Tetragonal SnB2Te4 from first principles

SnB2Te4 was built from PbB2Se4 (I422; itself a constructed crystal) by replacing Se by Te, then replacing Pb by Sn.

PBEsol: plane-wave DFT (Quantum ESPRESSO), gave the structure
PET-OMat-S: machine-learned potential, relaxed for itself
r2SCAN: meta-GGA DFT (VASP), at the PBEsol geometry
vdW-DF-cx: plane-wave DFT (VASP), at the PBEsol geometry

Computing times, on virtual CPUs of a shared Intel Xeon server
Method | k-points | One run
PBEsol (Quantum ESPRESSO) | 8×8×8 | 1.8 min on 8 CPUs
vdW-DF-cx (VASP) | 8×8×8 | not given
r2SCAN (VASP) | 8×8×8 | not given
RPA@r2SCAN (VASP) | n/a | not given
PET-OMat-S | n/a | under 1 s on 1 CPU
One run is the wall time to compute the 7-atom cell from scratch, at fixed geometry with those k-points, plus any analysis of its bands, orbitals and charges, which differs between methods. The RPA's time for a cell covers about twenty starts of its program, on the primitive cell and several k-meshes, which count as one run.

Spin-orbit coupling is left out of the properties listed below, though the crystal holds Te.

The crystal is tetragonal (I422). Its primitive cell in JSON:
{"lattice_angstrom": [[-3.8629, 3.8629, 2.9993], [3.8629, -3.8629, 2.9993], [3.8629, 3.8629, -2.9993]], "species": ["B", "B", "Te", "Te", "Te", "Te", "Sn"], "fractional": [[0.5, 0.0, 0.5], [0.0, 0.5, 0.5], [0.9075, 0.4075, 0.8151], [0.4075, 0.5925, 0.5], [0.5925, 0.0925, 0.1849], [0.0925, 0.9075, 0.5], [0.0, 0.0, 0.0]]}

Sn has 8 Te at 3.28 Å; B has 4 Te at 2.28 Å.

At 0 K, PET-OMat-S finds it unstable, with imaginary vibration at the zone centre (down to 36i cm⁻¹). The RPA's numerical error is about 5 meV per atom in a crystal with a clear gap and 15 in one without, or at times three times that, so it doesn't resolve smaller differences. In RPA@r2SCAN (VASP), at the PBEsol geometry and so with some strain energy, this crystal's formation energy from the elements is 0.120 eV/atom.

Property | Method and value
Band gap (eV) | r2SCAN gives 0.79, vdW-DF-cx gives 0.61
Formation energy (eV/atom) | PET-OMat-S gives 0.174
Volume per atom (Å³) | PBEsol gives 25.57, PET-OMat-S gives 27.38
Bulk modulus (GPa) | PET-OMat-S gives 36
Harmonic-mean electron mass (m_e) | r2SCAN gives 0.331
Harmonic-mean hole mass (m_e) | r2SCAN gives 0.33